Relaxed crystal structures

Hg8Bi (I4/mmm), relaxed in r2SCAN+rVV10:
{"group": "I4/mmm", "cell": {"a": 11.322, "c": 3.554}, "sites": [["Bi", "2a", 0, 0, 0], ["Hg", "8h", 0.3282, 0.3282, 0], ["Hg", "8i", 0.3345, 0, 0]]}

Hg5Pb (Pmmn), relaxed in r2SCAN+rVV10:
{"group": "Pmmn", "origin": 2, "cell": {"a": 4.137, "b": 10.683, "c": 6.853}, "sites": [["Hg", "2a", 0.25, 0.25, 0.1048], ["Hg", "4e", 0.25, 0.5724, 0.6457], ["Hg", "4e", 0.25, 0.5862, 0.1252], ["Pb", "2a", 0.25, 0.25, 0.5834]]}

Hg5Pb (Pmmn), relaxed in PBEsol:
{"group": "Pmmn", "origin": 2, "cell": {"a": 4.136, "b": 10.447, "c": 6.804}, "sites": [["Hg", "2a", 0.25, 0.25, 0.1246], ["Hg", "4e", 0.25, 0.5719, 0.6387], ["Hg", "4e", 0.25, 0.585, 0.1143], ["Pb", "2a", 0.25, 0.25, 0.6078]]}
